Relaxed structures: amorphous SiO2/HfO2 with an oxide layer of 75% Ba and 25% Te

Each slab has the added oxide between SiO2 below and HfO2 above. Learned potentials melted, quenched and relaxed it. DFT then relaxed only its middle, for up to 12 steps.

A slab (Ba6Hf24O106Si24Te2), relaxed in r2SCAN:
162
Lattice="10.5 0 0 0 10.5 0 0 0 30" pbc="T T F"
O 5.556 5.339 5.364
O 2.915 6.08 5.391
O 3.831 10.454 5.403
O 4.749 7.971 5.485
O 6.627 9.704 5.507
O 1.243 9.675 5.638
O 7.293 3.114 5.916
Si 4.431 6.442 5.869
O 9.223 9.119 5.906
Si 5.069 9.499 5.943
O 1.045 4.351 6.025
O 0.517 7.113 6.023
Si 2.395 0.167 6.201
O 1.891 1.73 6.256
O 9.864 2.401 6.327
Si 1.555 5.878 6.28
Si 6.113 4.17 6.362
Si 0.204 8.68 6.415
Si 7.862 9.688 6.584
Si 0.844 2.901 6.761
O 4.822 3.277 6.835
Si 8.362 2.306 6.893
O 8.015 0.734 7.073
O 4.457 6.346 7.483
O 5.171 9.845 7.542
O 6.718 4.893 7.701
O 2.683 10.059 7.688
O 7.599 8.615 7.799
O 1.917 5.953 7.861
O 0.293 8.938 8.022
Si 4.509 2.993 8.414
O 8.348 3.036 8.364
O 0.941 3.118 8.374
Si 3.371 5.82 8.546
Si 4.021 10.445 8.524
O 3.85 1.557 8.613
Si 7.117 3.914 8.945
O 3.652 4.265 8.964
O 5.867 2.945 9.301
Si 7.563 8.732 9.405
Si 10.477 8.874 9.602
O 7.321 7.2 9.841
O 3.674 6.723 9.853
O 8.958 9.412 9.853
Si 0.812 3.19 10.02
O 3.973 9.976 10.05
O 10.398 7.349 10.232
O 6.423 9.544 10.177
O 7.522 4.645 10.301
O 1.039 9.762 10.406
O 1.59 1.85 10.624
O 9.88 3.293 10.637
O 1.692 4.491 10.59
Si 7.215 6.072 10.954
Si 5.113 9.581 11.127
Si 4.257 6.693 11.359
Si 1.239 0.493 11.477
O 5.707 5.928 11.558
Si 9.934 7.034 11.763
O 4.627 8.199 11.812
O 8.444 6.324 12
Si 1.752 5.024 12.132
O 10.235 0.607 12.202
O 5.401 0.168 12.273
O 3.141 5.953 12.261
O 0.482 6.025 12.445
O 2.356 0.314 12.583
Ba 3.799 2.349 12.648
O 9.863 8.425 12.558
Ba 9.061 3.221 12.885
O 7.891 10.105 12.911
Si 9.499 9.937 13.082
O 1.779 3.845 13.179
Si 6.569 0.437 13.478
O 6.763 2.025 13.499
O 9.92 9.958 14.61
Te 1.794 8.314 14.829
O 6.09 10.213 14.821
O 3.625 7.785 15.103
Te 4.269 5.769 15.288
Ba 7.913 8.284 15.542
O 9.498 3.816 15.601
O 6.028 6.229 15.611
O 0.892 6.822 15.641
O 4.564 3.828 16.013
O 1.924 9.584 16.166
Ba 0.268 1.232 16.287
Hf 0.103 5.116 16.508
O 1.635 3.814 16.649
Ba 7.129 3.977 16.821
Ba 4.524 10.075 16.776
O 3.515 6.002 17.035
O 8.888 6.166 17.116
O 8.355 10.099 17.155
Hf 3.31 3.722 17.606
O 3.123 1.772 17.996
O 0.048 4.929 18.627
O 10.102 1.013 18.733
O 5.259 4.748 18.676
O 5.07 8.223 18.657
O 10.411 8.312 18.832
O 5.388 1.069 18.85
Hf 8.958 9.793 18.909
Hf 4.056 6.492 18.98
Hf 9.209 6.537 19.069
O 7.793 8.022 19.205
O 2.724 4.849 19.278
O 7.38 2.978 19.785
Hf 3.605 1.252 19.898
O 2.638 7.424 19.947
O 7.874 5.572 20.088
O 2.122 10.357 20.093
O 2.12 2.609 20.325
Hf 1.042 4.564 20.345
Hf 6.151 8.504 20.292
O 7.513 10.18 20.317
Hf 0.55 1.311 20.408
Hf 6.511 1.372 20.414
Hf 6.284 4.552 20.376
Hf 1.135 8.477 20.424
O 0.042 6.487 20.808
O 5.221 6.548 20.769
O 4.914 2.784 20.898
O 10.198 3.095 20.91
O 10.169 9.989 20.937
O 4.909 10.14 20.907
O 0.939 1.26 22.527
O 6.189 1.26 22.526
O 0.94 4.76 22.53
O 6.19 4.761 22.527
O 0.943 8.255 22.532
O 6.191 8.257 22.528
O 3.662 1.268 22.721
O 8.912 1.259 22.72
O 3.661 4.77 22.723
O 8.913 4.763 22.724
O 3.662 8.265 22.723
O 8.914 8.259 22.723
Hf 4.777 3.018 23.009
Hf 10.027 3.011 23.01
Hf 4.78 6.517 23.012
Hf 10.031 6.511 23.015
Hf 4.777 10.016 23.009
Hf 10.028 10.01 23.01
Hf 2.192 1.266 24.111
Hf 7.44 1.259 24.11
Hf 2.192 4.766 24.115
Hf 7.442 4.76 24.112
Hf 2.195 8.264 24.116
Hf 7.443 8.259 24.112
O 0.896 3.016 24.485
O 3.338 3.017 24.535
O 6.146 3.014 24.484
O 8.587 3.008 24.533
O 0.901 6.511 24.491
O 3.344 6.518 24.542
O 6.15 6.511 24.486
O 8.592 6.511 24.54
O 0.896 10.016 24.485
O 3.338 10.017 24.534
O 6.145 10.014 24.484
O 8.587 10.01 24.534

A slab (Ba6Hf24O106Si24Te2), relaxed in r2SCAN:
162
Lattice="10.5 0 0 0 10.5 0 0 0 30" pbc="T T F"
O 7.792 6.409 5.462
O 9.318 0.576 5.575
O 6.5 4.325 5.615
O 5.131 6.697 5.57
O 0.735 9.336 5.599
O 4.4 3.028 5.652
O 9.634 3.344 5.746
O 1.735 3.892 5.837
O 7.236 1.981 5.901
O 2.828 7.731 5.859
Si 6.416 5.857 6.037
O 10.344 5.91 5.953
Si 8.843 1.992 6.236
Si 5.953 2.95 6.217
O 9.013 8.357 6.215
Si 9.833 9.723 6.312
Si 0.259 4.372 6.356
Si 9.035 6.769 6.417
Si 2.049 9.017 6.457
Si 3.193 3.701 6.565
O 2.794 10.474 6.564
Si 3.943 6.858 6.672
O 3.531 5.275 7.046
O 3.059 2.506 7.687
O 6.294 5.914 7.666
O 9.304 1.963 7.805
O 5.747 2.725 7.806
Si 2.815 0.906 7.917
O 4.352 7.884 7.909
O 1.593 8.544 7.939
O 9.842 10.011 7.912
O 0.318 4.396 7.984
O 8.743 6.346 7.99
Si 10.226 0.905 8.639
O 1.346 0.961 8.608
O 3.918 0.04 8.802
Si 7.461 5.685 8.768
O 7.516 4.09 9.085
Si 4.156 8.923 9.186
Si 6.193 3.123 9.278
Si 0.827 4.987 9.44
O 0.776 6.611 9.425
Si 1.44 8.047 9.45
O 2.457 4.791 9.755
O 4.837 3.724 9.937
O 2.935 8.241 10.043
O 7.303 6.5 10.141
O 9.846 0.865 10.233
O 6.56 1.861 10.228
O 5.399 8.962 10.202
O 0.494 8.991 10.34
O 10.44 4.375 10.585
Si 3.491 4.11 10.77
Si 0.145 10.282 11.192
O 4.149 1.094 11.297
O 2.574 2.988 11.55
Si 5.713 1.437 11.558
O 1.422 0.62 11.745
Si 7.471 6.677 11.739
Si 5.5 9.073 11.846
O 4.238 4.962 11.985
O 6.302 0.04 12.127
Si 2.796 1.457 12.132
O 8.988 7.084 12.195
O 6.539 7.874 12.257
Ba 9.979 3.066 12.431
O 6.964 5.219 12.361
O 9.662 9.805 12.39
O 5.825 2.766 12.565
O 4.198 8.907 12.703
Si 5.585 4.425 12.828
Si 9.585 8.31 13.161
O 2.933 1.369 13.694
O 0.549 8.047 13.76
Ba 3.104 7.064 13.961
O 5.279 4.627 14.362
O 8.505 8.428 14.371
O 0.3 2.379 14.838
O 1.13 5.022 15.137
Te 7.149 9.756 15.126
Ba 1.312 10.441 15.247
Ba 4.528 2.28 15.355
O 3.331 8.931 15.931
O 8.707 10.448 15.942
O 6.41 8.254 15.962
Te 0.634 3.576 16.239
Ba 10.322 7.046 16.295
O 5.957 0.248 16.678
O 2.424 3.091 16.727
Ba 6.463 5.333 16.717
Hf 4.782 8.916 17.166
O 4.979 3.431 17.649
O 8.46 6.393 17.652
O 0.393 9.145 17.66
O 0.285 1.38 17.834
O 4.821 6.975 17.782
Hf 9.364 10.471 17.852
O 7.587 3.26 18.012
O 4.066 1.324 18.471
Hf 6.156 1.821 18.487
O 0.917 6.752 18.624
O 8.065 8.889 18.649
Hf 3.239 3.371 18.684
O 7.953 0.95 18.859
O 1.171 3.673 19.072
O 4.119 9.003 19.068
Hf 8.111 6.872 19.48
O 3.283 5.188 19.554
O 6.697 5.438 19.601
Hf 0.846 8.663 19.57
Hf 4.434 6.98 19.736
Hf 0.695 1.605 19.808
Hf 7.942 3.833 19.847
O 1.941 10.338 19.859
O 9.92 10.345 19.924
O 5.904 0.181 19.952
O 9.458 5.251 19.995
Hf 1.005 5.451 20.008
Hf 3.874 0.28 20.122
O 6.255 2.722 20.34
Hf 7.701 9.973 20.265
O 2.723 2.224 20.403
O 6.295 7.92 20.424
O 9.571 2.57 20.484
O 2.526 7.602 20.457
O 9.688 7.852 20.482
O 0.888 6.382 22.044
O 4.389 6.383 22.044
O 7.89 6.383 22.046
O 0.888 1.13 22.052
O 4.386 1.131 22.052
O 7.887 1.132 22.054
O 0.889 3.657 22.242
O 4.385 3.657 22.239
O 7.887 3.659 22.241
O 0.888 8.909 22.242
O 4.393 8.91 22.241
O 7.891 8.912 22.238
Hf 2.636 2.54 22.534
Hf 6.136 2.543 22.531
Hf 9.637 2.542 22.533
Hf 2.64 7.794 22.524
Hf 6.141 7.794 22.525
Hf 9.639 7.794 22.527
Hf 0.889 5.13 23.629
Hf 4.387 5.13 23.627
Hf 7.888 5.131 23.629
Hf 0.889 10.377 23.636
Hf 4.391 10.378 23.635
Hf 7.89 10.378 23.635
O 2.636 1.171 24.01
O 6.134 1.175 24.008
O 9.64 1.173 24.008
O 2.637 6.423 23.997
O 6.138 6.426 23.999
O 9.641 6.424 24.001
O 2.639 3.981 24.059
O 6.136 3.985 24.053
O 9.637 3.983 24.056
O 2.641 9.228 24.055
O 6.143 9.231 24.057
O 9.637 9.229 24.06

A slab (Ba6Hf24O106Si24Te2), relaxed in r2SCAN:
162
Lattice="10.5 0 0 0 10.5 0 0 0 30" pbc="T T F"
O 3.676 7.601 5.303
O 3.082 10.198 5.437
O 5.307 5.463 5.518
O 2.122 2.226 5.6
O 2.661 4.949 5.593
O 0.123 4.007 5.795
O 5.762 9.239 5.81
Si 3.829 6.07 5.9
O 0.396 0.261 6.028
O 7.292 7.121 6.043
Si 4.127 9.036 5.982
O 7.866 4.524 6.052
O 8.358 9.813 6.107
Si 1.979 0.696 6.176
O 8.884 2.026 6.153
Si 1.704 3.715 6.156
Si 6.698 5.622 6.399
Si 9.169 3.607 6.477
Si 7.172 8.71 6.476
Si 9.377 0.523 6.605
O 3.804 6.419 7.483
O 4.008 9.13 7.599
O 2.336 0.606 7.77
O 1.901 3.538 7.759
O 6.119 5.39 7.951
O 9.402 3.874 8.062
O 7.287 8.563 8.11
O 9.405 0.626 8.232
O 8.967 6.445 8.346
Si 3.455 10.267 8.594
Si 4.685 5.792 8.674
Si 9.754 5.168 8.967
O 0.86 5.498 9.019
Si 8.414 7.812 9.02
O 4.608 0.813 9.117
Si 2.035 4.328 9.164
O 3.61 4.737 9.333
O 9.459 8.925 9.511
Si 9.013 0.004 9.624
O 7.46 0.402 9.899
O 5.127 6.749 9.881
O 2.773 9.635 9.902
Si 5.803 0.402 10.194
O 5.576 9.288 10.318
O 1.588 3.408 10.422
O 9.075 4.866 10.392
O 7.578 7.493 10.423
Si 5.992 7.792 10.724
O 9.916 0.591 10.813
O 5.662 1.349 11.449
O 2.906 7.382 11.439
Si 2.739 8.932 11.365
O 1.249 9.339 11.942
Si 1.172 3.054 11.968
Si 9.228 4.746 12.001
Si 0.356 0.167 12.11
O 1.389 1.437 12.213
O 10.068 3.332 12.208
O 5.835 7.771 12.361
O 3.853 9.653 12.407
O 7.73 4.356 12.64
O 9.913 6.006 12.634
Ba 7.872 1.521 12.757
O 2.098 3.764 13.031
Ba 4.012 1.921 13.281
Si 5.106 8.983 13.266
O 9.824 10.449 13.289
Ba 1.987 6.305 13.399
Ba 8.659 8.138 13.377
O 4.931 4.605 13.47
O 6.233 10.015 13.75
Te 6.562 4.587 14.244
O 4.432 8.243 14.571
O 6.579 2.784 14.72
O 10.264 7.452 15.042
O 3.523 0.15 15.381
O 2.128 8.316 15.648
Si 3.579 9.065 15.733
Si 0.713 7.732 16.25
O 9.364 0.657 16.356
Ba 6.154 0.592 16.552
Ba 1.522 1.167 16.772
Te 2.299 4.9 16.96
O 3.7 3.487 17.195
O 0.984 6.459 17.205
O 4.215 8.922 17.198
O 0.177 8.973 17.239
O 0.853 3.736 17.262
O 7.868 9.134 17.331
Si 9.271 9.929 17.319
O 5.933 2.267 18.891
O 2.58 5.065 18.866
O 9.522 10.257 18.941
O 9.242 2.357 19.049
O 2.221 10.231 19.024
O 5.876 4.767 19.101
O 5.797 7.548 19.053
O 2.346 7.706 19.149
O 5.849 10.091 19.063
O 2.229 2.473 19.182
Hf 4.179 3.469 19.236
O 9.21 4.847 19.154
O 9.322 7.724 19.237
Hf 4.099 8.773 19.276
Hf 0.401 3.505 19.386
Hf 7.454 8.659 19.369
Hf 7.557 3.538 19.509
Hf 0.629 8.735 19.482
Hf 5.822 0.901 20.576
Hf 9.295 0.944 20.619
Hf 2.312 0.978 20.599
Hf 5.781 6.139 20.599
Hf 2.385 6.232 20.622
Hf 9.315 6.22 20.621
O 4.134 2.028 20.715
O 0.485 2.04 20.867
O 7.542 2.048 20.903
O 7.516 7.227 20.868
O 0.614 7.272 20.919
O 4.099 7.309 20.857
O 4.019 4.736 20.982
O 0.656 4.762 20.96
O 4.057 10.018 20.989
O 7.634 9.984 20.971
O 7.54 4.732 21.111
O 0.531 10.009 21.06
O 2.319 0.634 22.715
O 5.819 0.637 22.709
O 9.31 0.636 22.711
O 2.321 5.886 22.719
O 5.823 5.888 22.721
O 9.312 5.887 22.723
O 2.323 3.357 22.908
O 5.82 3.36 22.913
O 9.318 3.36 22.911
O 2.322 8.607 22.91
O 5.824 8.606 22.914
O 9.321 8.606 22.911
Hf 0.571 4.473 23.2
Hf 4.072 4.473 23.201
Hf 7.569 4.476 23.204
Hf 0.57 9.721 23.196
Hf 4.074 9.72 23.195
Hf 7.571 9.722 23.195
Hf 2.321 1.884 24.298
Hf 5.819 1.882 24.298
Hf 9.317 1.886 24.297
Hf 2.322 7.136 24.302
Hf 5.823 7.135 24.307
Hf 9.32 7.137 24.307
O 0.563 0.589 24.667
O 4.073 0.587 24.668
O 7.566 0.589 24.669
O 0.572 3.03 24.72
O 4.068 3.029 24.727
O 7.569 3.031 24.727
O 0.572 5.839 24.674
O 4.071 5.839 24.677
O 7.568 5.84 24.685
O 0.572 8.282 24.725
O 4.072 8.281 24.725
O 7.574 8.284 24.729

A slab (Ba6Hf24O106Si24Te2), relaxed in r2SCAN:
162
Lattice="10.5 0 0 0 10.5 0 0 0 30" pbc="T T F"
O 2.317 4.683 5.258
O 10.159 4.002 5.42
O 4.77 3.497 5.451
O 4.715 6.122 5.529
O 7.372 3.883 5.81
Si 3.841 4.795 5.85
O 1.594 2.268 6.032
Si 1.159 3.825 6.046
O 6.919 7.622 6.062
O 6.469 1.469 6.284
Si 6.066 3.047 6.334
O 2.811 0.039 6.404
Si 8.874 3.632 6.372
O 8.157 9.908 6.405
Si 5.41 7.195 6.538
O 4.389 8.449 6.606
O 8.982 2.022 6.665
O 9.612 7.793 6.819
Si 8.081 8.376 6.946
Si 7.846 0.887 6.961
Si 2.26 1.358 7.18
Si 3.17 9.232 7.297
O 3.602 4.779 7.449
O 1.856 8.238 7.464
O 1.033 4.197 7.633
O 8.996 4.578 7.694
O 5.712 3.369 7.906
Si 0.318 7.854 7.939
O 3.384 2.216 7.993
O 5.585 6.609 8.053
O 1.217 0.791 8.283
Si 4.162 3.597 8.392
O 7.768 0.681 8.546
Si 10.361 4.846 8.547
O 7.567 8.204 8.505
O 0.245 6.421 8.713
O 3.718 9.927 8.674
O 10.392 9.069 8.916
Si 6.326 7.472 9.208
Si 0.641 10.413 9.517
O 5.637 1.01 9.626
Si 4.829 10.144 9.783
O 3.969 4.019 9.934
O 5.532 8.677 9.93
Si 7.243 1.083 10.021
O 10.049 4.131 9.97
O 7.718 2.646 10.211
O 6.786 6.448 10.325
O 10.077 0.757 10.387
O 1.621 9.8 10.703
Si 8.851 3.543 10.935
O 7.483 0.067 11.223
O 4.12 10.366 11.194
Si 3.976 4.334 11.544
O 8.167 4.794 11.676
Si 6.809 5.627 11.707
O 1.373 2.013 11.751
Si 10.396 1.35 11.914
O 5.513 4.734 11.936
O 3.038 5.614 11.904
Si 2.767 9.82 11.877
Ba 9.494 8.565 12.036
O 9.448 2.656 12.144
O 3.677 2.957 12.35
O 3.134 8.314 12.331
O 7.008 6.769 12.839
Si 2.496 6.85 12.905
O 0.902 7.061 12.874
Si 2.453 2.045 12.987
Ba 5.882 9.509 13.021
O 10.213 0.277 13.055
O 2.743 0.38 13.112
O 1.951 2.614 14.358
O 3.033 6.665 14.407
Si 7.488 6.896 14.431
O 7.87 8.448 14.493
O 6.217 0.666 14.762
O 8.649 5.926 14.878
O 6.104 6.475 15.225
Ba 10.197 2.539 15.299
Ba 0.593 6.745 15.571
Te 5.735 2.202 15.662
O 7.477 2.769 15.946
Te 4.619 6.508 16.431
Ba 7.929 9.969 16.676
O 0.046 4.672 17.113
Ba 7.985 5 17.183
O 5.37 8.042 17.243
O 5.469 1.252 17.26
O 5.33 4.959 17.297
O 9.883 1.121 17.438
O 9.823 8.161 17.453
O 1.485 2.904 19.012
Hf 0.4 4.695 19.02
O 1.462 6.531 18.956
O 3.994 9.979 19.049
O 4.143 3.022 19.134
O 6.642 3.027 19.109
O 4.098 6.475 19.094
O 6.583 9.942 19.071
Hf 0.096 1.382 19.188
O 6.638 6.522 19.154
Hf 0.079 8.05 19.199
O 1.01 9.957 19.223
Hf 5.166 1.227 19.269
Hf 5.174 8.271 19.335
Hf 5.271 4.727 19.426
O 9.471 3.34 19.615
O 9.453 6.069 19.616
O 8.955 0.988 20.352
O 8.957 8.456 20.381
Hf 7.849 2.833 20.617
Hf 2.693 6.495 20.644
Hf 2.568 9.985 20.602
Hf 2.72 2.966 20.654
Hf 7.865 6.632 20.651
Hf 7.714 9.981 20.698
O 3.776 1.198 20.83
O 3.909 4.757 20.947
O 3.779 8.258 20.855
O 1.345 4.739 21.029
O 6.836 4.732 21.05
O 6.479 1.23 21.074
O 1.279 1.28 21.111
O 1.277 8.147 21.105
O 6.481 8.24 21.113
O 2.453 2.981 22.763
O 7.704 2.978 22.766
O 2.448 6.489 22.761
O 7.7 6.477 22.765
O 2.455 9.98 22.759
O 7.706 9.973 22.767
O 5.18 2.98 22.96
O 10.428 2.982 22.955
O 5.175 6.48 22.957
O 10.424 6.482 22.954
O 5.18 9.979 22.959
O 10.429 9.981 22.954
Hf 1.045 1.231 23.244
Hf 1.042 4.733 23.245
Hf 1.044 8.231 23.243
Hf 6.295 1.229 23.252
Hf 6.292 4.731 23.251
Hf 6.293 8.229 23.25
Hf 3.708 2.979 24.347
Hf 8.96 2.978 24.348
Hf 3.705 6.481 24.345
Hf 8.958 6.479 24.347
Hf 3.708 9.978 24.344
Hf 8.963 9.977 24.346
O 2.416 1.232 24.716
O 7.669 1.231 24.722
O 2.413 4.735 24.716
O 7.666 4.731 24.721
O 2.415 8.236 24.716
O 7.666 8.229 24.723
O 4.857 1.229 24.773
O 10.109 1.228 24.767
O 4.853 4.73 24.773
O 10.107 4.73 24.77
O 4.856 8.227 24.772
O 10.109 8.23 24.77

A slab (Ba6Hf24O106Si24Te2), relaxed in r2SCAN:
162
Lattice="10.5 0 0 0 10.5 0 0 0 30" pbc="T T F"
O 1.498 8.148 5.285
O 4.139 8.991 5.415
O 9.318 9.075 5.387
O 3.448 6.298 5.705
O 6.758 9.815 5.655
Si 2.994 7.885 5.888
Si 0.307 8.926 6.077
O 0.81 10.486 6.18
Si 5.265 9.789 6.341
Si 8.231 9.89 6.314
O 5.073 0.924 6.516
O 8.931 0.849 6.705
O 4.364 3.748 6.746
O 0.397 2.699 6.958
Si 3.603 5.219 6.966
Si 0.012 1.104 7.068
Si 4.455 2.186 7.353
O 2.082 4.79 7.397
O 2.825 8.132 7.496
O 10.45 8.149 7.495
O 2.952 1.601 7.551
O 5.263 8.869 7.719
O 8.076 9.159 7.746
Si 1.056 3.74 8.066
O 4.382 6.175 8.074
O 8.307 6.559 8.166
Si 9.045 8.014 8.324
Si 4.171 7.804 8.355
O 0.596 0.721 8.566
O 5.297 2.321 8.752
Si 2.056 1.378 8.884
O 6.665 4.502 8.867
O 10.365 4.466 8.873
O 1.816 2.928 9.275
O 8.033 2.183 9.368
Si 7.488 5.809 9.378
Si 6.661 2.998 9.452
O 4.147 8.009 9.947
O 9.291 8.294 9.903
O 6.419 6.788 10.046
O 2.695 0.542 10.096
Si 10.195 5.089 10.338
O 0.584 6.453 10.335
O 8.6 5.383 10.493
O 1.184 9.015 10.653
Si 0.058 7.89 10.821
Ba 5.305 0.359 10.902
Si 5.298 7.444 11.032
O 6.475 2.851 11.126
Si 1.901 10.264 11.32
O 7.883 0.277 11.426
O 0.171 4.159 11.544
Te 8.281 2.047 11.565
O 5.923 8.69 11.761
O 0.909 0.787 12.094
O 4.678 6.411 12.093
O 3.09 9.825 12.299
O 10.117 7.767 12.375
Si 0.044 4.292 13.185
O 4.776 0.912 13.443
Ba 7.743 8.837 13.421
Si 0.907 1.354 13.644
O 7.85 1.815 13.59
O 0.878 5.652 13.597
O 0.869 2.951 13.684
O 9.08 4.384 13.714
O 5.027 4.464 13.704
Si 5.078 6.09 13.662
Si 3.559 10.475 13.745
Si 0.342 7.179 13.764
O 1.669 8.097 13.968
O 6.45 6.726 14.159
O 2.22 0.731 14.369
O 10.117 0.697 14.394
O 3.826 6.612 14.621
O 3.85 9.274 14.796
Si 8.669 1.357 14.905
Te 5.314 2.988 14.912
O 9.734 7.422 14.882
Si 2.936 7.918 15.013
O 7.906 0.044 15.577
O 3.607 3.058 15.612
Ba 8.182 5.507 15.831
O 9.012 2.429 16.063
O 6.058 4.149 16.279
O 2.357 7.777 16.477
Ba 10.491 9.051 16.81
O 5.74 1.64 16.927
Ba 3.082 5.296 17.097
Ba 3.182 1.062 17.23
Hf 6.849 10.495 17.339
O 0.5 0.897 18.035
Hf 9.704 2.459 18.004
O 5.358 9.344 17.994
O 0.747 3.703 18.124
Hf 6.159 3.317 18.18
O 8.299 9.471 18.308
O 7.77 1.482 18.398
O 5.372 5.285 18.52
O 8.192 4.038 18.566
O 4.203 3.064 18.653
O 8.196 6.845 18.741
O 0.953 9.034 19.119
O 1.437 5.965 19.353
O 4.305 0.627 19.569
O 3.534 7.516 19.922
Hf 4.729 9.216 19.894
Hf 0.88 0.404 20.046
O 9.799 2.038 20.048
Hf 1.239 4.071 20.021
Hf 8.185 8.472 20.003
Hf 8.329 5.446 20.056
O 2.097 2.119 20.183
Hf 4.901 6.053 20.239
O 6.279 2.444 20.303
O 6.175 7.674 20.332
Hf 7.909 1.304 20.441
Hf 1.317 7.619 20.4
Hf 4.171 2.323 20.475
O 9.771 7.37 20.663
O 6.692 10.087 20.683
O 3.195 4.496 20.784
O 9.976 4.576 20.825
O 9.6 10.081 20.788
O 6.525 4.938 20.857
O 2.63 9.736 20.854
O 1.147 0.806 22.427
O 4.632 0.798 22.421
O 8.152 0.8 22.426
O 1.148 6.055 22.421
O 4.648 6.051 22.425
O 8.13 6.054 22.426
O 1.142 3.532 22.624
O 4.641 3.522 22.608
O 8.136 3.528 22.614
O 1.147 8.778 22.614
O 4.645 8.774 22.616
O 8.148 8.778 22.624
Hf 2.895 4.645 22.905
Hf 6.387 4.647 22.909
Hf 9.889 4.643 22.907
Hf 2.896 9.896 22.907
Hf 6.395 9.889 22.905
Hf 9.898 9.897 22.913
Hf 1.143 2.059 24.01
Hf 4.639 2.058 24.002
Hf 8.139 2.061 24.005
Hf 1.147 7.311 24.004
Hf 4.644 7.307 24.009
Hf 8.143 7.307 24.01
O 2.891 0.767 24.382
O 6.389 0.767 24.369
O 9.897 0.769 24.384
O 2.896 3.21 24.433
O 6.386 3.208 24.433
O 9.885 3.208 24.432
O 2.896 6.018 24.376
O 6.389 6.015 24.387
O 9.892 6.018 24.373
O 2.894 8.46 24.434
O 6.393 8.457 24.436
O 9.899 8.458 24.436

A slab (Ba6Hf24O106Si24Te2), relaxed in r2SCAN:
162
Lattice="10.5 0 0 0 10.5 0 0 0 30" pbc="T T F"
O 9.98 6.447 5.42
O 8.835 9.25 5.441
O 8.344 1.584 5.847
O 1.002 4.284 5.766
Si 9.176 7.733 6.059
O 4.013 0.08 6.222
O 3.7 4.014 6.184
O 8.813 4.104 6.162
O 5.351 8.254 6.214
O 2.123 1.965 6.287
Si 10.143 5.045 6.261
O 7.734 7.048 6.251
Si 8.335 0.041 6.37
O 6.27 3.27 6.432
Si 2.203 3.553 6.592
O 1.362 9.98 6.646
Si 7.845 2.907 6.683
O 6.756 10.362 6.709
O 5.545 5.747 6.802
Si 5.262 9.753 6.838
Si 2.582 0.539 6.874
Si 6.294 7.138 6.932
Si 5.084 4.227 7
O 10.095 8.07 7.355
O 9.394 0.018 7.625
Si 0.196 9.522 7.711
O 10.331 5.324 7.863
O 1.98 3.914 8.18
O 7.871 2.614 8.298
O 4.989 9.603 8.425
O 2.798 0.661 8.473
O 6.611 7.559 8.479
O 4.756 4.007 8.57
Si 0.583 4.335 8.91
O 10.26 2.956 9.082
O 0.914 9.46 9.159
Si 6.127 8.821 9.377
Ba 3.408 5.899 9.542
Si 8.776 2.704 9.637
Si 2.216 10.224 9.697
O 7.403 9.715 9.75
O 3.096 8.905 9.985
O 1.006 5.08 10.239
O 8.652 1.362 10.493
Ba 5.361 2.333 10.486
O 8.185 3.938 10.529
O 5.403 8.259 10.714
O 2.111 0.559 11.069
Si 8.127 10.414 11.078
Si 3.88 8.498 11.339
O 4.391 4.593 11.407
O 9.443 9.56 11.57
O 6.77 5.919 11.886
Si 7.837 4.626 11.981
O 3.322 7.197 11.985
O 7.044 0.095 12.208
O 4.034 9.802 12.291
Si 3.095 0.666 12.419
O 3.885 1.996 12.451
Si 5.489 4.968 12.459
O 6.589 3.691 12.626
Ba 1.271 5.602 12.848
O 9.086 4.876 12.905
Si 9.735 9.267 13.175
Ba 6.295 8.412 13.465
O 0.814 8.757 13.483
O 8.739 8.184 13.741
O 2.285 0.41 13.813
O 9.711 0.23 13.9
O 5.005 5.621 13.859
Te 9.034 1.988 14.228
Si 1.807 9.523 14.535
O 2.607 4.798 15.016
O 0.04 2.532 15.065
Te 8.592 5.849 15.101
O 10.419 5.809 15.067
O 3.055 8.678 15.13
Si 4.142 5.192 15.214
O 8.046 4.029 15.5
O 7.793 1.405 15.628
O 4.897 3.854 15.76
O 1.099 10.066 15.867
Ba 2.356 2.216 16.041
O 5.961 8.98 16.079
O 4.265 6.461 16.208
Hf 6.519 2.956 16.36
O 9.084 9.777 16.591
Hf 4.227 8.392 16.748
O 5.577 1.175 16.811
O 8.722 6.294 16.987
Hf 7.237 10.237 17.008
Si 0.077 9.97 17.121
Ba 1.266 6.142 17.251
O 0.318 0.879 17.869
O 0.454 8.681 18.032
O 3.823 9.945 18.104
O 6.618 3.31 18.232
O 3.483 2.477 18.49
O 6.2 6.39 18.472
O 7.378 8.716 18.49
O 3.723 7.426 18.617
O 7.03 0.684 18.841
Hf 4.954 1.131 18.795
Hf 8.129 6.744 18.813
O 10.318 3.294 18.927
O 10.219 6.512 19.332
Si 4.918 6.547 19.413
O 1.847 4.928 19.717
Hf 0.076 1.401 19.765
O 4.643 5.068 19.953
O 8.241 5.063 20.045
Hf 7.106 3.432 20.128
Hf 3.258 3.622 20.108
Hf 0.105 8.576 20.067
Hf 3.335 9.083 20.078
O 1.556 10.174 20.074
O 9.293 10.285 20.092
Hf 10.428 4.672 20.233
Hf 7.295 9.664 20.238
O 5.118 10.209 20.298
O 5.244 2.458 20.544
O 8.674 2.331 20.649
O 5.123 7.618 20.629
O 8.552 7.904 20.6
O 1.643 2.382 20.689
O 1.829 7.71 20.669
O 3.439 3.671 22.256
O 6.943 3.675 22.258
O 10.44 3.672 22.253
O 3.454 8.925 22.263
O 6.949 8.926 22.268
O 10.445 8.921 22.265
O 10.445 1.147 22.447
O 3.445 1.148 22.453
O 6.945 1.152 22.459
O 3.445 6.401 22.451
O 6.945 6.402 22.458
O 10.445 6.4 22.451
Hf 1.694 2.266 22.737
Hf 5.194 2.267 22.744
Hf 8.696 2.267 22.741
Hf 1.696 7.517 22.746
Hf 5.196 7.518 22.75
Hf 8.696 7.52 22.751
Hf 3.441 4.931 23.837
Hf 6.943 4.932 23.842
Hf 10.443 4.93 23.835
Hf 3.446 10.183 23.845
Hf 6.947 10.184 23.849
Hf 10.447 10.185 23.843
O 1.692 3.641 24.206
O 5.192 3.641 24.211
O 8.694 3.642 24.21
O 1.698 8.892 24.215
O 5.197 8.894 24.22
O 8.697 8.893 24.223
O 1.693 0.834 24.268
O 5.193 0.834 24.273
O 8.7 0.835 24.27
O 1.694 6.081 24.266
O 5.191 6.08 24.273
O 8.696 6.082 24.271
